Relaxed surfaces of ONi5F8 (C2/m)

Miller indices refer to the conventional cell with roughly a = 13.8 Å, b = 3.0 Å, c = 9.4 Å, beta = 129.2°. A slab's termination, or an adsorbate's site, needn't be the most stable one. Unless it was free, the lattice is the bulk crystal's, which may come from another functional.

A (10-1) slab (32 F, 20 Ni and 4 O atoms), relaxed in r2SCAN:
56
Lattice="3.0387 0 0 0 21.6098 0 0 0 24.2466" pbc="T T F"
F 1.519 5.041 6.952
F 1.519 15.846 6.952
Ni 0 5.057 8.111
Ni 0 15.861 8.11
F 0 3.016 8.408
F 0 7.101 8.358
F 0 13.821 8.408
F 0 17.906 8.357
Ni 1.519 7.167 9.633
F 1.519 9.22 9.62
Ni 1.519 17.972 9.633
F 1.519 20.025 9.62
F 1.519 0.935 9.707
Ni 1.519 2.988 9.686
O 1.519 5.077 9.705
F 1.519 11.739 9.707
Ni 1.519 13.793 9.686
O 1.519 15.881 9.705
Ni 0 10.473 9.862
Ni 0 21.278 9.861
F 0 3.087 11.004
F 0 7.106 10.953
F 0 13.892 11.003
F 0 17.911 10.952
Ni 0 5.098 11.099
Ni 0 15.903 11.098
F 0 10.408 11.789
F 0 21.213 11.789
F 1.519 5.109 12.458
F 1.519 15.914 12.457
Ni 1.519 10.42 13.149
Ni 1.519 21.225 13.148
F 1.519 1.626 13.243
F 1.519 12.431 13.243
F 1.519 8.412 13.295
F 1.519 19.217 13.294
Ni 1.519 5.044 14.386
Ni 1.519 15.849 14.385
F 0 3.778 14.54
O 0 10.441 14.542
F 0 14.583 14.54
O 0 21.246 14.541
Ni 0 1.725 14.56
F 0 6.298 14.627
Ni 0 8.351 14.614
Ni 0 12.53 14.561
F 0 17.103 14.626
Ni 0 19.156 14.613
F 1.519 1.697 15.838
F 1.519 12.502 15.838
F 1.519 8.417 15.889
F 1.519 19.222 15.889
Ni 1.519 10.461 16.136
Ni 1.519 21.266 16.136
F 0 10.477 17.295
F 0 21.281 17.295

A (10-1) slab with CO added as an adsorbate (1 C, 64 F, 40 Ni and 9 O atoms), relaxed in r2SCAN with the first 56 atoms held:
114
Lattice="6.0774 0 0 0 21.6098 0 0 0 24.2466" pbc="T T F"
F 1.519 5.041 5.702
F 4.558 5.041 5.702
F 1.519 15.846 5.702
F 4.558 15.846 5.702
Ni 0 5.057 6.861
Ni 3.039 5.057 6.861
Ni 0 15.861 6.86
Ni 3.039 15.861 6.86
F 0 7.101 7.108
F 3.039 7.101 7.108
F 0 17.906 7.107
F 3.039 17.906 7.107
F 0 3.016 7.158
F 3.039 3.016 7.158
F 0 13.821 7.158
F 3.039 13.821 7.158
Ni 1.519 2.988 8.436
Ni 4.558 2.988 8.436
Ni 1.519 7.167 8.383
Ni 4.558 7.167 8.383
F 1.519 9.22 8.37
F 4.558 9.22 8.37
Ni 1.519 13.793 8.436
Ni 4.558 13.793 8.436
Ni 1.519 17.972 8.383
Ni 4.558 17.972 8.383
F 1.519 20.025 8.37
F 4.558 20.025 8.37
F 1.519 0.935 8.457
F 4.558 0.935 8.457
O 1.519 5.077 8.455
O 4.558 5.077 8.455
F 1.519 11.739 8.457
F 4.558 11.739 8.457
O 1.519 15.881 8.455
O 4.558 15.881 8.455
Ni 0 10.473 8.612
Ni 3.039 10.473 8.612
Ni 0 21.278 8.611
Ni 3.039 21.278 8.611
F 0 7.106 9.703
F 3.039 7.106 9.703
F 0 17.911 9.702
F 3.039 17.911 9.702
F 0 3.087 9.754
F 3.039 3.087 9.754
Ni 0 5.098 9.849
Ni 3.039 5.098 9.849
F 0 13.892 9.753
F 3.039 13.892 9.753
Ni 0 15.903 9.848
Ni 3.039 15.903 9.848
F 0 10.408 10.539
F 3.039 10.408 10.539
F 0 21.213 10.539
F 3.039 21.213 10.539
F 4.558 5.118 11.16
F 1.519 15.913 11.211
F 4.558 15.913 11.211
F 1.519 5.103 11.266
Ni 1.519 10.431 11.892
Ni 4.558 10.435 11.892
Ni 1.519 21.211 11.891
Ni 4.558 21.208 11.891
F 1.519 1.606 11.96
F 4.558 1.599 11.954
F 1.519 8.429 12.013
F 4.558 8.435 12.007
F 1.519 12.442 12.003
F 4.558 12.443 12.003
F 1.519 19.204 12.051
F 4.558 19.202 12.052
Ni 4.557 5.043 13.065
Ni 1.519 15.848 13.138
Ni 4.558 15.848 13.139
F 3.078 3.748 13.197
F 6.037 3.749 13.198
Ni 3.042 1.722 13.266
Ni 6.073 1.722 13.266
Ni 1.519 5.034 13.253
F 3.076 6.322 13.299
F 6.039 6.322 13.299
Ni 3.042 8.35 13.323
Ni 6.074 8.35 13.322
O 0.001 10.443 13.289
O 3.037 10.443 13.289
Ni 0 12.529 13.321
Ni 3.038 12.529 13.321
F 0 14.583 13.302
F 3.038 14.583 13.303
O 0.001 21.241 13.288
O 3.037 21.242 13.288
F 0 17.101 13.386
F 3.038 17.101 13.386
Ni 0 19.154 13.372
Ni 3.038 19.154 13.372
F 1.519 1.729 14.554
F 4.558 1.706 14.556
F 1.519 8.385 14.608
F 4.558 8.404 14.609
F 1.519 12.485 14.6
F 4.558 12.488 14.601
F 1.519 19.236 14.648
F 4.558 19.232 14.648
Ni 1.519 10.438 14.874
Ni 4.558 10.443 14.876
Ni 1.519 21.286 14.87
Ni 4.558 21.28 14.873
C 1.517 4.952 15.248
F 0.001 10.436 16.037
F 3.037 10.435 16.037
F 0.001 21.321 16.034
F 3.037 21.32 16.034
O 1.514 4.908 16.367

A (10-1) slab (64 F, 40 Ni and 8 O atoms), relaxed in r2SCAN with the first 56 atoms held:
112
Lattice="6.0774 0 0 0 21.6098 0 0 0 24.2466" pbc="T T F"
F 1.519 5.041 5.702
F 4.558 5.041 5.702
F 1.519 15.846 5.702
F 4.558 15.846 5.702
Ni 0 5.057 6.861
Ni 3.039 5.057 6.861
Ni 0 15.861 6.86
Ni 3.039 15.861 6.86
F 0 7.101 7.108
F 3.039 7.101 7.108
F 0 17.906 7.107
F 3.039 17.906 7.107
F 0 3.016 7.158
F 3.039 3.016 7.158
F 0 13.821 7.158
F 3.039 13.821 7.158
Ni 1.519 2.988 8.436
Ni 4.558 2.988 8.436
Ni 1.519 7.167 8.383
Ni 4.558 7.167 8.383
F 1.519 9.22 8.37
F 4.558 9.22 8.37
Ni 1.519 13.793 8.436
Ni 4.558 13.793 8.436
Ni 1.519 17.972 8.383
Ni 4.558 17.972 8.383
F 1.519 20.025 8.37
F 4.558 20.025 8.37
F 1.519 0.935 8.457
F 4.558 0.935 8.457
O 1.519 5.077 8.455
O 4.558 5.077 8.455
F 1.519 11.739 8.457
F 4.558 11.739 8.457
O 1.519 15.881 8.455
O 4.558 15.881 8.455
Ni 0 10.473 8.612
Ni 3.039 10.473 8.612
Ni 0 21.278 8.611
Ni 3.039 21.278 8.611
F 0 7.106 9.703
F 3.039 7.106 9.703
F 0 17.911 9.702
F 3.039 17.911 9.702
F 0 3.087 9.754
F 3.039 3.087 9.754
Ni 0 5.098 9.849
Ni 3.039 5.098 9.849
F 0 13.892 9.753
F 3.039 13.892 9.753
Ni 0 15.903 9.848
Ni 3.039 15.903 9.848
F 0 10.408 10.539
F 3.039 10.408 10.539
F 0 21.213 10.539
F 3.039 21.213 10.539
F 1.519 5.109 11.207
F 4.558 5.108 11.208
F 1.519 15.913 11.208
F 4.558 15.913 11.208
Ni 1.519 10.419 11.898
Ni 4.558 10.42 11.898
Ni 1.519 21.223 11.897
Ni 4.558 21.223 11.897
F 1.519 1.624 11.992
F 4.558 1.623 11.992
F 1.519 8.41 12.041
F 4.558 8.411 12.04
F 1.519 12.43 11.996
F 4.558 12.431 11.996
F 1.519 19.215 12.043
F 4.558 19.214 12.043
Ni 1.519 5.042 13.133
Ni 4.557 5.04 13.137
Ni 1.519 15.847 13.136
Ni 4.558 15.847 13.136
Ni 0 1.722 13.309
Ni 3.039 1.722 13.309
F 0.001 3.776 13.29
F 3.036 3.776 13.289
O 3.039 10.439 13.291
O 6.076 10.439 13.291
Ni 0 12.526 13.313
Ni 3.039 12.526 13.313
F 0 14.581 13.293
F 3.038 14.581 13.293
O 3.039 21.243 13.29
O 6.076 21.243 13.29
F 0 6.293 13.376
F 3.037 6.294 13.376
Ni -0.001 8.348 13.36
Ni 3.039 8.348 13.36
F 0 17.101 13.377
F 3.038 17.101 13.377
Ni 0 19.154 13.363
Ni 3.038 19.154 13.363
F 1.519 1.693 14.587
F 4.558 1.695 14.586
F 1.519 8.413 14.635
F 4.558 8.411 14.635
F 1.519 12.496 14.591
F 4.558 12.496 14.592
F 1.519 19.22 14.639
F 4.558 19.22 14.639
Ni 1.519 10.454 14.886
Ni 4.558 10.455 14.885
Ni 1.519 21.265 14.885
Ni 4.558 21.264 14.884
F 3.039 10.468 16.044
F 6.077 10.468 16.044
F 3.039 21.28 16.044
F 6.077 21.28 16.044

A (10-1) slab (64 F, 40 Ni and 8 O atoms), relaxed in HSE06+D4 with the first 56 atoms held:
112
Lattice="6.0774 0 0 0 21.6098 0 0 0 24.2466" pbc="T T F"
F 1.519 5.041 5.702
F 4.558 5.041 5.702
F 1.519 15.846 5.702
F 4.558 15.846 5.702
Ni 0 5.057 6.861
Ni 3.039 5.057 6.861
Ni 0 15.861 6.86
Ni 3.039 15.861 6.86
F 0 7.101 7.108
F 3.039 7.101 7.108
F 0 17.906 7.107
F 3.039 17.906 7.107
F 0 3.016 7.158
F 3.039 3.016 7.158
F 0 13.821 7.158
F 3.039 13.821 7.158
Ni 1.519 2.988 8.436
Ni 4.558 2.988 8.436
Ni 1.519 7.167 8.383
Ni 4.558 7.167 8.383
F 1.519 9.22 8.37
F 4.558 9.22 8.37
Ni 1.519 13.793 8.436
Ni 4.558 13.793 8.436
Ni 1.519 17.972 8.383
Ni 4.558 17.972 8.383
F 1.519 20.025 8.37
F 4.558 20.025 8.37
F 1.519 0.935 8.457
F 4.558 0.935 8.457
O 1.519 5.077 8.455
O 4.558 5.077 8.455
F 1.519 11.739 8.457
F 4.558 11.739 8.457
O 1.519 15.881 8.455
O 4.558 15.881 8.455
Ni 0 10.473 8.612
Ni 3.039 10.473 8.612
Ni 0 21.278 8.611
Ni 3.039 21.278 8.611
F 0 7.106 9.703
F 3.039 7.106 9.703
F 0 17.911 9.702
F 3.039 17.911 9.702
F 0 3.087 9.754
F 3.039 3.087 9.754
Ni 0 5.098 9.849
Ni 3.039 5.098 9.849
F 0 13.892 9.753
F 3.039 13.892 9.753
Ni 0 15.903 9.848
Ni 3.039 15.903 9.848
F 0 10.408 10.539
F 3.039 10.408 10.539
F 0 21.213 10.539
F 3.039 21.213 10.539
F 1.519 5.11 11.239
F 4.558 5.11 11.239
F 1.519 15.915 11.239
F 4.558 15.915 11.239
Ni 1.519 10.42 11.897
Ni 4.558 10.42 11.897
Ni 1.519 21.225 11.896
Ni 4.558 21.225 11.896
F 1.519 1.636 11.999
F 4.558 1.636 11.999
F 1.519 12.441 11.999
F 4.558 12.441 11.999
F 1.519 8.403 12.052
F 4.558 8.403 12.052
F 1.519 19.208 12.052
F 4.558 19.208 12.052
Ni 1.519 5.045 13.159
Ni 4.558 5.045 13.159
Ni 1.519 15.85 13.159
Ni 4.558 15.85 13.159
Ni 0 1.731 13.317
Ni 3.039 1.731 13.317
F 0 3.784 13.318
F 3.039 3.784 13.318
O 0 10.441 13.297
O 3.039 10.441 13.297
Ni 0 12.536 13.317
Ni 3.039 12.536 13.317
F 0 14.589 13.318
F 3.039 14.589 13.318
O 0 21.246 13.297
O 3.039 21.246 13.297
F 0 6.293 13.407
F 3.039 6.293 13.407
Ni 0 8.346 13.373
Ni 3.039 8.346 13.373
F 0 17.098 13.406
F 3.039 17.098 13.406
Ni 0 19.151 13.372
Ni 3.039 19.151 13.372
F 1.519 1.701 14.591
F 4.558 1.701 14.591
F 1.519 8.413 14.645
F 4.558 8.413 14.645
F 1.519 12.506 14.592
F 4.558 12.506 14.592
F 1.519 19.218 14.644
F 4.558 19.218 14.644
Ni 1.519 10.462 14.913
Ni 4.558 10.462 14.913
Ni 1.519 21.267 14.913
Ni 4.558 21.267 14.913
F 0 10.479 16.065
F 3.039 10.479 16.065
F 0 21.283 16.064
F 3.039 21.283 16.064
